Relaxed structures from a DFT study of S substituting for Si at the coincidence interface of Si-terminated CoSi2(111) with Ti(0001)

They can include metastable forms and reference structures, such as a clean host or a free molecule. Learned potentials proposed many of the starting structures, and made any amorphous part.

A periodic cell (Co35SSi69Ti48), relaxed in r2SCAN with the first 33 atoms held:
153
Lattice="9.3964 3.255 0 -7.5171 6.51 0 0 0 24.5495" pbc="T T T"
Ti -2.582 3.976 19.993
Ti -0.262 5.551 19.993
Ti -2.786 6.772 19.993
Ti 3.938 2.813 20.149
Ti 2.344 4.962 20.149
Ti 5.002 5.268 20.149
Ti 0.181 2.94 20.342
Ti -5.064 4.898 20.342
Ti -0.746 8.461 20.342
Ti 1.876 1.006 20.948
Ti 7.598 4.386 20.948
Ti 1.81 7.652 20.948
Si 1.96 3.298 22.224
Si 5.571 3.313 22.224
Si 3.753 6.433 22.224
Si 0.003 0.008 22.316
Si -1.723 3.297 22.284
Si -3.803 6.368 22.284
Si -0.104 6.634 22.284
Co 3.776 2.086 22.809
Co -1.877 5.433 22.825
Co 1.795 5.466 22.809
Co 5.712 5.491 22.809
Co 0.103 2.148 22.915
Co -5.711 5.361 22.915
Co -0.022 8.79 22.915
Si -3.765 4.341 23.73
Si 0.013 4.343 23.73
Si 3.761 4.348 23.66
Si -1.878 7.614 23.73
Si 1.922 1.044 23.759
Si 7.541 4.407 23.759
Si 1.82 7.592 23.759
Si 3.778 2.173 0.64
Si -1.864 5.44 0.642
Si 1.883 5.439 0.639
Si 5.661 5.448 0.642
Si 0.04 2.188 0.687
Si -5.631 5.417 0.688
Si 0.001 8.711 0.688
Co -3.736 4.352 1.44
Co 0.016 4.363 1.44
Co 3.777 4.354 1.372
Co -1.869 7.606 1.443
Co 1.916 1.092 1.454
Co 7.533 4.374 1.456
Co 1.879 7.594 1.453
Si 0.02 0.012 2.22
Si -1.857 3.283 2.212
Si 1.906 3.274 2.203
Si 5.651 3.274 2.208
Si -3.731 6.516 2.221
Si 0.006 6.522 2.224
Si 3.777 6.516 2.204
Si -3.723 4.362 3.744
Si 0.04 4.372 3.745
Si 3.796 4.363 3.708
Si -1.851 7.621 3.748
Si 1.914 1.103 3.752
Si 7.558 4.364 3.755
Si 1.911 7.616 3.751
Co 0.039 0.014 4.52
Co -1.837 3.283 4.505
Co 1.924 3.28 4.499
Co 5.675 3.282 4.508
Co -3.728 6.527 4.518
Co 0.031 6.545 4.524
Co 3.794 6.529 4.502
Si 0.043 2.192 5.263
Si 3.799 2.192 5.273
Si -5.6 5.44 5.296
Si 1.914 5.449 5.262
Si -1.843 5.451 5.28
Si 5.678 5.451 5.271
Si 0.036 8.71 5.302
Si -1.826 3.295 6.795
Si 1.933 3.281 6.8
Si 5.692 3.292 6.808
Si -7.452 6.524 6.817
Si -3.709 6.536 6.812
Si 3.815 6.542 6.802
Si 0.038 6.559 6.821
Co 0.047 2.19 7.553
Co 3.825 2.184 7.583
Co -5.562 5.439 7.619
Co -1.839 5.459 7.584
Co 1.925 5.469 7.559
Co 5.706 5.475 7.575
Co 0.05 8.732 7.624
Si 0.047 4.366 8.336
Si 3.816 4.375 8.277
Si 1.929 1.115 8.357
Si -3.678 4.373 8.432
Si 7.564 4.389 8.407
Si -1.808 7.611 8.407
Si 1.937 7.636 8.381
Si 0.029 2.198 9.784
Si 3.844 2.178 9.842
Si 1.942 5.477 9.816
Si 5.688 5.47 9.823
Si -1.795 5.438 9.851
Si -5.538 5.462 9.887
Si 0.075 8.751 9.877
Co 0.087 4.362 10.637
Co 3.824 4.378 10.565
Co 1.915 1.125 10.681
Co 1.977 7.683 10.728
Co 7.54 4.396 10.823
Co -1.744 7.596 10.771
Co -3.667 4.379 10.851
Si 2.004 3.328 11.271
Si 3.801 6.493 11.326
Si 5.607 3.281 11.358
Si 0.209 6.403 11.371
Si -3.678 6.702 11.404
Si 0.085 0.066 11.464
S -2.445 3.072 12.232
Ti -0.206 2.538 12.327
Ti -1.826 5.361 12.594
Ti -0.036 8.504 12.606
Ti -5.42 5.522 12.764
Ti 3.734 4.268 13.192
Ti 2.195 1.668 13.285
Ti 2.144 6.964 13.306
Ti 0.987 4.612 13.387
Ti -2.649 8.178 13.43
Ti 6.67 4.31 13.518
Ti 5.09 6.569 13.614
Ti -0.178 0.282 14.114
Ti -1.926 3.583 15.067
Ti -3.307 6.055 15.127
Ti -0.56 6.062 15.181
Ti 0.595 2.856 15.384
Ti -0.987 8.701 15.443
Ti 2.712 5.495 15.532
Ti 3.303 2.831 15.574
Ti 5.394 4.644 15.649
Ti 4 7.798 15.595
Ti 1.469 7.888 15.829
Ti 1.752 0.631 15.882
Ti 8.301 4.045 16.394
Ti 0.84 4.837 17.447
Ti -2.824 7.988 17.433
Ti 5.589 6.551 17.479
Ti -1.981 5.362 17.608
Ti 3.719 4.41 17.903
Ti -0.058 7.471 17.936
Ti -1.129 2.708 17.979
Ti -4.691 6.105 18.045
Ti 1.818 2.231 18.153
Ti 6.409 3.729 18.186
Ti 2.727 7.042 18.215
Ti 0.001 0.01 18.966

A periodic cell (Co35SSi69Ti48), relaxed in r2SCAN with the first 33 atoms held:
153
Lattice="9.3964 3.255 0 -7.5171 6.51 0 0 0 24.5495" pbc="T T T"
Ti -2.582 3.976 19.993
Ti -0.262 5.551 19.993
Ti -2.786 6.772 19.993
Ti 3.938 2.813 20.149
Ti 2.344 4.962 20.149
Ti 5.002 5.268 20.149
Ti 0.181 2.94 20.342
Ti -5.064 4.898 20.342
Ti -0.746 8.461 20.342
Ti 1.876 1.006 20.948
Ti 7.598 4.386 20.948
Ti 1.81 7.652 20.948
Si 1.96 3.298 22.224
Si 5.571 3.313 22.224
Si 3.753 6.433 22.224
Si 0.003 0.008 22.316
Si -1.723 3.297 22.284
Si -3.803 6.368 22.284
Si -0.104 6.634 22.284
Co 3.776 2.086 22.809
Co -1.877 5.433 22.825
Co 1.795 5.466 22.809
Co 5.712 5.491 22.809
Co 0.103 2.148 22.915
Co -5.711 5.361 22.915
Co -0.022 8.79 22.915
Si -3.765 4.341 23.73
Si 0.013 4.343 23.73
Si 3.761 4.348 23.66
Si -1.878 7.614 23.73
Si 1.922 1.044 23.759
Si 7.541 4.407 23.759
Si 1.82 7.592 23.759
Si 3.769 2.168 0.638
Si -1.875 5.434 0.64
Si 1.872 5.435 0.637
Si 5.65 5.444 0.639
Si 0.029 2.181 0.686
Si -5.641 5.411 0.686
Si -0.011 8.707 0.685
Co -3.748 4.346 1.439
Co 0.003 4.354 1.438
Co 3.763 4.35 1.37
Co -1.88 7.6 1.439
Co 1.907 1.085 1.452
Co 7.519 4.369 1.451
Co 1.867 7.589 1.45
Si 0.006 0.006 2.211
Si -1.872 3.276 2.216
Si 1.891 3.267 2.195
Si 5.635 3.269 2.199
Si -3.743 6.507 2.223
Si -0.009 6.513 2.215
Si 3.763 6.511 2.203
Si 1.892 1.086 3.748
Si -3.75 4.347 3.742
Si 0.008 4.353 3.74
Si 3.767 4.356 3.705
Si 7.528 4.355 3.746
Si -1.879 7.609 3.74
Si 1.879 7.603 3.745
Co 0.009 0.003 4.505
Co -1.869 3.267 4.511
Co 1.894 3.262 4.488
Co 5.644 3.275 4.496
Co -3.748 6.508 4.523
Co -0.005 6.524 4.511
Co 3.764 6.524 4.502
Si 1.884 5.432 5.245
Si 0.012 2.176 5.256
Si 3.771 2.177 5.253
Si -5.631 5.435 5.287
Si -1.87 5.427 5.295
Si 5.641 5.44 5.272
Si 0.004 8.693 5.271
Si 0.004 0.01 6.797
Si -1.878 3.267 6.804
Si 1.896 3.256 6.785
Si 5.655 3.278 6.793
Si -3.726 6.496 6.815
Si -0.004 6.521 6.798
Si 3.763 6.547 6.805
Co -0.004 2.176 7.546
Co 3.801 2.153 7.549
Co 1.869 5.446 7.536
Co -1.851 5.411 7.622
Co -5.625 5.468 7.604
Co 5.638 5.461 7.584
Co 0.006 8.684 7.579
Si 3.751 4.34 8.26
Si 7.501 4.341 8.347
Si 1.889 1.136 8.366
Si 0.026 4.322 8.384
Si -3.761 4.375 8.403
Si -1.836 7.575 8.39
Si 1.9 7.622 8.354
Si -0.072 2.133 9.774
Si 3.868 2.11 9.788
Si 5.591 5.441 9.841
Si 1.88 5.497 9.769
Si 0.028 8.677 9.835
Si -1.835 5.401 9.882
Si -5.623 5.538 9.869
Co 3.689 4.299 10.526
Co 1.861 1.243 10.715
Co 7.461 4.308 10.695
Co 1.943 7.654 10.706
Co 0.023 4.241 10.768
Co -3.784 4.476 10.771
Co -1.744 7.521 10.789
Si 3.789 6.448 11.324
Si -0.005 0.044 11.4
Si -2.09 3.212 11.356
Si 5.541 3.258 11.351
Si 0.201 6.353 11.413
Si -3.72 6.734 11.458
S 2.073 3.401 11.766
Ti -0.085 2.382 12.443
Ti -0.065 8.507 12.593
Ti -1.836 5.399 12.742
Ti -5.519 5.498 12.664
Ti 3.825 4.338 13.211
Ti 6.874 4.492 13.323
Ti 2.144 6.939 13.291
Ti 2.363 1.657 13.383
Ti 5.431 6.669 13.404
Ti 4.931 1.707 13.482
Ti 0.944 4.668 13.523
Ti -0.199 0.208 14.169
Ti -1.843 3.639 15.152
Ti -3.255 6.085 15.19
Ti -0.536 6.116 15.287
Ti 0.644 2.824 15.429
Ti -0.891 8.758 15.421
Ti 5.505 4.686 15.549
Ti 2.795 5.47 15.545
Ti 4.1 7.741 15.451
Ti 3.376 2.844 15.631
Ti -5.726 7.1 15.906
Ti 1.568 7.857 15.852
Ti 8.376 4.015 16.456
Ti -2.742 7.984 17.436
Ti -3.785 3.307 17.472
Ti 0.909 4.838 17.453
Ti -1.93 5.363 17.671
Ti 3.766 4.437 17.895
Ti -1.099 2.708 17.995
Ti -4.641 6.091 18.028
Ti 0.012 7.501 17.964
Ti 1.843 2.206 18.168
Ti 6.414 3.743 18.16
Ti 2.786 7.045 18.209
Ti -7.487 6.518 18.993

A periodic cell (Co35SSi69Ti48), relaxed in r2SCAN with the first 33 atoms held:
153
Lattice="9.3964 3.255 0 -7.5171 6.51 0 0 0 24.5495" pbc="T T T"
Ti -2.582 3.976 19.993
Ti -0.262 5.551 19.993
Ti -2.786 6.772 19.993
Ti 3.938 2.813 20.149
Ti 2.344 4.962 20.149
Ti 5.002 5.268 20.149
Ti 0.181 2.94 20.342
Ti -5.064 4.898 20.342
Ti -0.746 8.461 20.342
Ti 1.876 1.006 20.948
Ti 7.598 4.386 20.948
Ti 1.81 7.652 20.948
Si 1.96 3.298 22.224
Si 5.571 3.313 22.224
Si 3.753 6.433 22.224
Si 0.003 0.008 22.316
Si -1.723 3.297 22.284
Si -3.803 6.368 22.284
Si -0.104 6.634 22.284
Co 3.776 2.086 22.809
Co -1.877 5.433 22.825
Co 1.795 5.466 22.809
Co 5.712 5.491 22.809
Co 0.103 2.148 22.915
Co -5.711 5.361 22.915
Co -0.022 8.79 22.915
Si -3.765 4.341 23.73
Si 0.013 4.343 23.73
Si 3.761 4.348 23.66
Si -1.878 7.614 23.73
Si 1.922 1.044 23.759
Si 7.541 4.407 23.759
Si 1.82 7.592 23.759
Si 3.77 2.166 0.638
Si -1.874 5.432 0.639
Si 1.873 5.433 0.638
Si 5.651 5.442 0.638
Si 0.029 2.182 0.684
Si -5.64 5.411 0.684
Si -0.008 8.706 0.684
Co -3.748 4.344 1.437
Co 3.765 4.347 1.369
Co 0.005 4.354 1.438
Co -1.878 7.598 1.437
Co 1.906 1.087 1.451
Co 7.519 4.368 1.45
Co 1.87 7.587 1.451
Si 0.007 0.007 2.204
Si -1.872 3.275 2.213
Si 1.893 3.267 2.202
Si 5.637 3.265 2.199
Si -3.742 6.507 2.211
Si -0.005 6.512 2.214
Si 3.764 6.507 2.201
Si 1.894 1.096 3.746
Si -3.748 4.343 3.738
Si 0.014 4.35 3.739
Si 3.769 4.348 3.703
Si 7.524 4.353 3.745
Si -1.872 7.603 3.738
Si 1.889 7.599 3.747
Co 0.01 0.01 4.497
Co -1.866 3.265 4.507
Co 1.899 3.27 4.502
Co 5.64 3.263 4.496
Co -3.748 6.513 4.503
Co 0.01 6.517 4.508
Co 3.77 6.505 4.501
Si -5.63 5.426 5.249
Si 0.016 2.179 5.256
Si 3.768 2.173 5.274
Si -1.868 5.432 5.274
Si 1.89 5.433 5.282
Si 5.651 5.427 5.272
Si 0.008 8.689 5.253
Si 0.014 0.012 6.79
Si -1.859 3.274 6.795
Si 1.898 3.277 6.799
Si 5.64 3.252 6.794
Si -3.74 6.505 6.791
Si 0.005 6.518 6.797
Si 3.786 6.501 6.798
Co 0.016 2.198 7.549
Co -5.617 5.42 7.536
Co 0.005 8.683 7.544
Co 3.764 2.149 7.591
Co -1.865 5.435 7.584
Co 5.684 5.422 7.588
Co 1.88 5.453 7.605
Si 3.773 4.343 8.267
Si 1.868 1.081 8.354
Si -3.732 4.346 8.351
Si 7.563 4.325 8.37
Si 0.001 4.36 8.378
Si -1.858 7.592 8.373
Si 1.892 7.628 8.369
Si 3.768 2.15 9.842
Si 0.005 2.234 9.776
Si -5.58 5.422 9.751
Si -1.856 5.433 9.85
Si 5.695 5.414 9.837
Si -0.008 8.643 9.781
Si 1.859 5.459 9.866
Co 3.783 4.327 10.545
Co 1.766 1.047 10.727
Co -3.748 4.391 10.712
Co 7.673 4.237 10.76
Co -0.049 4.323 10.769
Co -1.788 7.573 10.757
Co 1.923 7.745 10.755
Si 1.945 3.294 11.326
Si 5.632 3.291 11.326
Si 3.765 6.418 11.283
Si -3.705 6.693 11.348
Si -2.056 3.178 11.402
Si 0.15 6.425 11.469
S -7.443 6.513 11.862
Ti -5.391 5.359 12.475
Ti -0.085 2.344 12.566
Ti -1.921 5.4 12.743
Ti -0.02 8.598 12.676
Ti 3.717 4.268 13.22
Ti 2.348 1.55 13.326
Ti 2.189 6.868 13.345
Ti 4.922 1.716 13.373
Ti 6.792 4.54 13.375
Ti 5.331 6.601 13.431
Ti 0.911 4.656 13.452
Ti -7.222 6.61 14.253
Ti -3.449 6.281 15.154
Ti -0.641 6.261 15.175
Ti -2.021 3.865 15.253
Ti 6.478 2.334 15.443
Ti 0.475 2.904 15.413
Ti 3.996 7.782 15.434
Ti 3.167 2.661 15.544
Ti 5.209 4.646 15.541
Ti 2.639 5.417 15.607
Ti 7.923 4.393 15.94
Ti 1.469 7.902 15.875
Ti 1.193 0.503 16.49
Ti 0.754 4.902 17.43
Ti -3.811 3.317 17.484
Ti -2.786 8.136 17.477
Ti -1.926 5.491 17.65
Ti 3.827 4.301 17.893
Ti -1.043 2.753 17.959
Ti -4.631 6.124 18.016
Ti 0.044 7.503 18.001
Ti 1.905 2.361 18.163
Ti 6.552 3.845 18.231
Ti 2.834 7.083 18.173
Ti 1.85 9.751 18.996

A periodic cell (Co35SSi69Ti48), relaxed in r2SCAN with the first 33 atoms held:
153
Lattice="9.3964 3.255 0 -7.5171 6.51 0 0 0 24.5495" pbc="T T T"
Ti -2.582 3.976 19.993
Ti -0.262 5.551 19.993
Ti -2.786 6.772 19.993
Ti 3.938 2.813 20.149
Ti 2.344 4.962 20.149
Ti 5.002 5.268 20.149
Ti 0.181 2.94 20.342
Ti -5.064 4.898 20.342
Ti -0.746 8.461 20.342
Ti 1.876 1.006 20.948
Ti 7.598 4.386 20.948
Ti 1.81 7.652 20.948
Si 1.96 3.298 22.224
Si 5.571 3.313 22.224
Si 3.753 6.433 22.224
Si 0.003 0.008 22.316
Si -1.723 3.297 22.284
Si -3.803 6.368 22.284
Si -0.104 6.634 22.284
Co 3.776 2.086 22.809
Co -1.877 5.433 22.825
Co 1.795 5.466 22.809
Co 5.712 5.491 22.809
Co 0.103 2.148 22.915
Co -5.711 5.361 22.915
Co -0.022 8.79 22.915
Si -3.765 4.341 23.73
Si 0.013 4.343 23.73
Si 3.761 4.348 23.66
Si -1.878 7.614 23.73
Si 1.922 1.044 23.759
Si 7.541 4.407 23.759
Si 1.82 7.592 23.759
Si 3.771 2.165 0.638
Si -1.87 5.429 0.639
Si 1.874 5.434 0.64
Si 5.654 5.439 0.64
Si 0.032 2.181 0.687
Si -5.636 5.41 0.687
Si -0.005 8.707 0.685
Co -3.741 4.34 1.439
Co 3.764 4.345 1.371
Co 0.007 4.352 1.442
Co -1.875 7.597 1.435
Co 1.908 1.085 1.454
Co 7.525 4.368 1.455
Co 1.873 7.591 1.453
Si 0.011 0.008 2.225
Si -1.865 3.273 2.229
Si 1.893 3.263 2.212
Si 5.64 3.265 2.196
Si -3.738 6.504 2.209
Si -0.002 6.513 2.213
Si 3.767 6.506 2.197
Si 1.897 1.088 3.749
Si -3.731 4.335 3.741
Si 0.022 4.347 3.743
Si 3.768 4.341 3.706
Si -1.865 7.602 3.733
Si 1.894 7.611 3.748
Si 7.54 4.353 3.75
Co 0.019 0.018 4.533
Co -1.843 3.257 4.536
Co 1.894 3.253 4.519
Co 5.654 3.265 4.49
Co -3.741 6.505 4.5
Co 0.016 6.522 4.506
Co 3.774 6.507 4.49
Si 0.025 2.174 5.329
Si 3.783 2.167 5.251
Si -5.618 5.421 5.261
Si -1.856 5.432 5.27
Si 1.896 5.428 5.26
Si 5.655 5.43 5.258
Si 0.015 8.689 5.264
Si 0.027 0.011 6.823
Si 1.91 3.246 6.812
Si -1.837 3.271 6.822
Si 5.668 3.263 6.782
Si -3.725 6.499 6.786
Si 0.021 6.519 6.794
Si 3.78 6.509 6.787
Co 3.813 2.155 7.555
Co -5.612 5.415 7.56
Co -1.858 5.441 7.579
Co 1.892 5.421 7.566
Co 5.678 5.454 7.563
Co 0.029 8.675 7.57
Co 0.029 2.18 7.681
Si 3.795 4.347 8.249
Si 1.968 1.054 8.296
Si 7.487 4.3 8.312
Si 0.01 4.405 8.334
Si 1.908 7.583 8.349
Si -3.736 4.37 8.365
Si -1.826 7.594 8.378
Si 3.807 2.185 9.803
Si -1.844 5.417 9.847
Si 1.89 5.373 9.833
Si -5.657 5.467 9.812
Si 5.703 5.479 9.82
Si 0.079 8.678 9.843
S -0.007 2.163 9.865
Co 3.841 4.337 10.519
Co 1.782 1.16 10.668
Co 7.629 4.343 10.696
Co -3.765 4.476 10.72
Co -1.744 7.573 10.739
Co 1.934 7.557 10.69
Co -0.066 4.202 10.762
Si 5.664 3.296 11.295
Si 3.812 6.417 11.289
Si -3.708 6.77 11.299
Si 2.056 3.359 11.442
Si 0.159 6.335 11.39
Si 1.906 9.646 11.544
Si -2.196 3.197 11.575
Ti -0.079 2.333 12.533
Ti -5.318 5.417 12.505
Ti -1.938 5.483 12.721
Ti -0.076 8.464 12.686
Ti 3.76 4.321 13.236
Ti 2.184 6.976 13.281
Ti 2.29 1.557 13.356
Ti 4.88 1.755 13.357
Ti 6.85 4.47 13.359
Ti 0.892 4.689 13.464
Ti 5.305 6.603 13.484
Ti -7.307 6.559 14.178
Ti -1.988 3.875 15.203
Ti -3.45 6.308 15.174
Ti -0.651 6.271 15.18
Ti 6.465 2.333 15.434
Ti 0.488 2.897 15.388
Ti 3.999 7.797 15.445
Ti 3.182 2.688 15.557
Ti 5.228 4.643 15.556
Ti 2.654 5.443 15.576
Ti 7.921 4.401 15.942
Ti 1.455 7.898 15.864
Ti 1.188 0.502 16.44
Ti 0.767 4.914 17.409
Ti 4.739 1.642 17.494
Ti -3.786 3.33 17.461
Ti -1.933 5.495 17.648
Ti -1.04 2.771 17.942
Ti 3.811 4.321 17.897
Ti -4.64 6.132 18.013
Ti 0.047 7.51 18.005
Ti 1.898 2.357 18.156
Ti 6.556 3.855 18.235
Ti 2.841 7.084 18.16
Ti 9.379 3.25 18.984

A periodic cell (Co35SSi69Ti48), relaxed in r2SCAN with the first 33 atoms held:
153
Lattice="9.3964 3.255 0 -7.5171 6.51 0 0 0 24.5495" pbc="T T T"
Ti -2.582 3.976 19.993
Ti -0.262 5.551 19.993
Ti -2.786 6.772 19.993
Ti 3.938 2.813 20.149
Ti 2.344 4.962 20.149
Ti 5.002 5.268 20.149
Ti 0.181 2.94 20.342
Ti -5.064 4.898 20.342
Ti -0.746 8.461 20.342
Ti 1.876 1.006 20.948
Ti 7.598 4.386 20.948
Ti 1.81 7.652 20.948
Si 1.96 3.298 22.224
Si 5.571 3.313 22.224
Si 3.753 6.433 22.224
Si 0.003 0.008 22.316
Si -1.723 3.297 22.284
Si -3.803 6.368 22.284
Si -0.104 6.634 22.284
Co 3.776 2.086 22.809
Co -1.877 5.433 22.825
Co 1.795 5.466 22.809
Co 5.712 5.491 22.809
Co 0.103 2.148 22.915
Co -5.711 5.361 22.915
Co -0.022 8.79 22.915
Si -3.765 4.341 23.73
Si 0.013 4.343 23.73
Si 3.761 4.348 23.66
Si -1.878 7.614 23.73
Si 1.922 1.044 23.759
Si 7.541 4.407 23.759
Si 1.82 7.592 23.759
Si 3.768 2.166 0.639
Si -1.876 5.433 0.642
Si 1.869 5.434 0.639
Si 5.649 5.445 0.639
Si 0.028 2.183 0.688
Si -5.643 5.41 0.687
Si -0.013 8.708 0.688
Co -3.749 4.346 1.442
Co 3.761 4.348 1.369
Co 0.001 4.355 1.443
Co -1.881 7.598 1.443
Co 1.905 1.084 1.452
Co 7.516 4.373 1.452
Co 1.862 7.587 1.452
Si 0.003 0.007 2.209
Si -1.875 3.277 2.228
Si 1.889 3.266 2.199
Si 5.634 3.268 2.199
Si -3.745 6.508 2.228
Si -0.011 6.513 2.228
Si 3.759 6.509 2.199
Si 1.893 1.086 3.747
Si -3.753 4.346 3.746
Si 3.763 4.35 3.701
Si 0.006 4.353 3.746
Si 7.523 4.363 3.747
Si -1.88 7.606 3.746
Si 1.869 7.601 3.748
Co 0.003 0.01 4.501
Co -1.87 3.276 4.534
Co 1.89 3.261 4.495
Co 5.641 3.272 4.495
Co -3.748 6.507 4.533
Co -0.011 6.518 4.534
Co 3.755 6.514 4.495
Si 0.01 2.175 5.267
Si 3.768 2.178 5.261
Si -5.641 5.429 5.266
Si -1.876 5.433 5.332
Si 1.88 5.427 5.261
Si 5.637 5.438 5.261
Si 0.002 8.695 5.266
Si 0.005 0.01 6.793
Si -1.871 3.276 6.821
Si 1.89 3.254 6.787
Si 5.648 3.275 6.787
Si -3.747 6.51 6.82
Si -0.008 6.517 6.821
Si 3.751 6.519 6.787
Co 0.001 2.172 7.569
Co 3.77 2.168 7.571
Co -5.639 5.441 7.568
Co 1.869 5.434 7.572
Co 5.649 5.446 7.571
Co 0.013 8.69 7.569
Co -1.876 5.435 7.687
Si -3.821 4.336 8.329
Si 0.047 4.299 8.33
Si 3.762 4.349 8.262
Si -1.854 7.668 8.329
Si 1.872 1.103 8.357
Si 7.518 4.335 8.358
Si 1.896 7.609 8.358
Si -0.054 2.161 9.832
Si 3.776 2.156 9.824
Si 1.856 5.434 9.825
Si -5.621 5.494 9.831
Si 5.656 5.457 9.824
Si 0.05 8.648 9.832
S -1.874 5.434 9.857
Co 3.763 4.349 10.548
Co 1.833 1.155 10.699
Co -0.182 4.305 10.742
Co 7.494 4.276 10.7
Co -3.699 4.532 10.739
Co -1.744 7.466 10.741
Co 1.961 7.617 10.699
Si 5.568 3.235 11.308
Si 1.894 3.344 11.311
Si 3.826 6.469 11.307
Si 0.004 0.008 11.424
Si -2.181 3.115 11.526
Si 0.283 6.333 11.523
Si -3.732 6.857 11.52
Ti -0.131 2.352 12.573
Ti -5.413 5.462 12.57
Ti -0.079 8.487 12.579
Ti -1.877 5.435 12.745
Ti 3.759 4.349 13.19
Ti 2.28 1.653 13.367
Ti 6.83 4.414 13.365
Ti 2.173 6.977 13.361
Ti 4.931 1.787 13.464
Ti 0.956 4.62 13.468
Ti 5.393 6.642 13.468
Ti 0.015 0.008 14.12
Ti -1.882 3.823 15.193
Ti -3.283 6.247 15.187
Ti -0.486 6.245 15.188
Ti 6.582 2.31 15.437
Ti 0.573 2.922 15.433
Ti 4.113 7.819 15.437
Ti 3.263 2.839 15.551
Ti 5.306 4.676 15.555
Ti 2.7 5.528 15.556
Ti 1.581 0.631 16.086
Ti 8.053 4.335 16.061
Ti 1.618 8.075 16.062
Ti 0.867 4.89 17.446
Ti -2.781 8.092 17.45
Ti -3.727 3.326 17.451
Ti -1.879 5.438 17.637
Ti 3.763 4.346 17.909
Ti -1.052 2.741 17.977
Ti -4.623 6.071 17.98
Ti 0.045 7.495 17.98
Ti 1.911 2.244 18.2
Ti 6.516 3.806 18.203
Ti 2.857 7.01 18.199
Ti -0.001 0.009 18.875

A periodic cell (Co35SSi69Ti48), relaxed in r2SCAN with the first 33 atoms held:
153
Lattice="9.3964 3.255 0 -7.5171 6.51 0 0 0 24.5495" pbc="T T T"
Ti -2.582 3.976 19.993
Ti -0.262 5.551 19.993
Ti -2.786 6.772 19.993
Ti 3.938 2.813 20.149
Ti 2.344 4.962 20.149
Ti 5.002 5.268 20.149
Ti 0.181 2.94 20.342
Ti -5.064 4.898 20.342
Ti -0.746 8.461 20.342
Ti 1.876 1.006 20.948
Ti 7.598 4.386 20.948
Ti 1.81 7.652 20.948
Si 1.96 3.298 22.224
Si 5.571 3.313 22.224
Si 3.753 6.433 22.224
Si 0.003 0.008 22.316
Si -1.723 3.297 22.284
Si -3.803 6.368 22.284
Si -0.104 6.634 22.284
Co 3.776 2.086 22.809
Co -1.877 5.433 22.825
Co 1.795 5.466 22.809
Co 5.712 5.491 22.809
Co 0.103 2.148 22.915
Co -5.711 5.361 22.915
Co -0.022 8.79 22.915
Si -3.765 4.341 23.73
Si 0.013 4.343 23.73
Si 3.761 4.348 23.66
Si -1.878 7.614 23.73
Si 1.922 1.044 23.759
Si 7.541 4.407 23.759
Si 1.82 7.592 23.759
Si 3.768 2.169 0.64
Si -1.873 5.435 0.641
Si 1.873 5.435 0.638
Si 5.649 5.446 0.64
Si 0.029 2.183 0.686
Si -5.641 5.414 0.685
Si -0.012 8.709 0.686
Co 3.763 4.349 1.372
Co -3.748 4.35 1.438
Co 0.006 4.355 1.439
Co -1.88 7.601 1.442
Co 1.867 7.591 1.448
Co 1.905 1.088 1.453
Co 7.516 4.371 1.452
Si 0.004 0.01 2.208
Si -1.872 3.279 2.211
Si 1.892 3.267 2.209
Si 5.634 3.269 2.209
Si -3.744 6.512 2.225
Si -0.008 6.515 2.212
Si 3.763 6.512 2.196
Si 1.891 1.095 3.749
Si -3.75 4.357 3.739
Si 0.02 4.353 3.74
Si 3.767 4.353 3.707
Si 7.519 4.357 3.747
Si -1.881 7.612 3.745
Si 1.88 7.609 3.74
Co 0.004 0.014 4.502
Co -1.865 3.275 4.504
Co 1.905 3.261 4.515
Co 5.635 3.27 4.515
Co -3.754 6.523 4.529
Co 0 6.527 4.507
Co 3.763 6.52 4.49
Si 0.01 2.183 5.26
Si 3.772 2.178 5.316
Si -5.638 5.435 5.264
Si -1.872 5.438 5.28
Si 1.885 5.438 5.25
Si 5.647 5.445 5.255
Si 0.004 8.695 5.268
Si 0.002 0.016 6.793
Si -1.861 3.285 6.794
Si 1.901 3.26 6.807
Si 5.655 3.276 6.808
Si -3.748 6.515 6.814
Si -0.001 6.523 6.794
Si 3.762 6.539 6.784
Co 0.004 2.196 7.558
Co -5.634 5.438 7.57
Co -1.878 5.436 7.595
Co 1.861 5.445 7.553
Co 5.666 5.472 7.559
Co 0.015 8.694 7.575
Co 3.794 2.153 7.661
Si 3.767 4.415 8.194
Si 1.834 1.077 8.313
Si -3.762 4.375 8.389
Si -0.011 4.351 8.373
Si 7.533 4.355 8.35
Si -1.787 7.568 8.36
Si 1.895 7.608 8.358
S 3.84 2.103 9.834
Si 0.025 2.178 9.802
Si 1.875 5.411 9.813
Si 5.664 5.443 9.814
Si -5.622 5.478 9.841
Si 0.033 8.687 9.835
Si -1.895 5.45 9.869
Co 3.803 4.253 10.45
Co 1.941 1.17 10.677
Co -0.072 4.301 10.741
Co 7.561 4.322 10.691
Co 1.935 7.606 10.695
Co -3.797 4.449 10.771
Co -1.804 7.596 10.786
Si 3.785 6.385 11.294
Si 0.063 0.036 11.366
Si -2.079 3.213 11.354
Si 1.957 3.419 11.397
Si 5.632 3.364 11.44
Si 0.151 6.388 11.377
Si -3.69 6.637 11.597
Ti -0.069 2.385 12.474
Ti -0.013 8.548 12.577
Ti -5.575 5.427 12.682
Ti -1.781 5.37 12.772
Ti 3.814 4.34 13.232
Ti 2.346 1.659 13.306
Ti 2.098 6.846 13.27
Ti 4.938 1.73 13.439
Ti 6.948 4.531 13.394
Ti 5.455 6.664 13.376
Ti 0.979 4.602 13.528
Ti -0.152 0.199 14.163
Ti -3.245 6.083 15.147
Ti -1.856 3.65 15.194
Ti -0.507 6.099 15.294
Ti 0.642 2.811 15.431
Ti 4.118 7.698 15.445
Ti -0.88 8.746 15.401
Ti 3.369 2.827 15.593
Ti 5.486 4.678 15.555
Ti 2.778 5.45 15.563
Ti 1.593 7.865 15.841
Ti -5.709 7.078 15.883
Ti 8.38 4.006 16.449
Ti -2.747 7.985 17.42
Ti -3.79 3.296 17.492
Ti 0.899 4.821 17.468
Ti -1.932 5.37 17.669
Ti 3.768 4.413 17.9
Ti -1.097 2.702 18.001
Ti -4.641 6.077 18.019
Ti 0.013 7.497 17.95
Ti 1.845 2.191 18.158
Ti 6.415 3.739 18.158
Ti 2.788 7.039 18.208
Ti -7.491 6.513 18.993
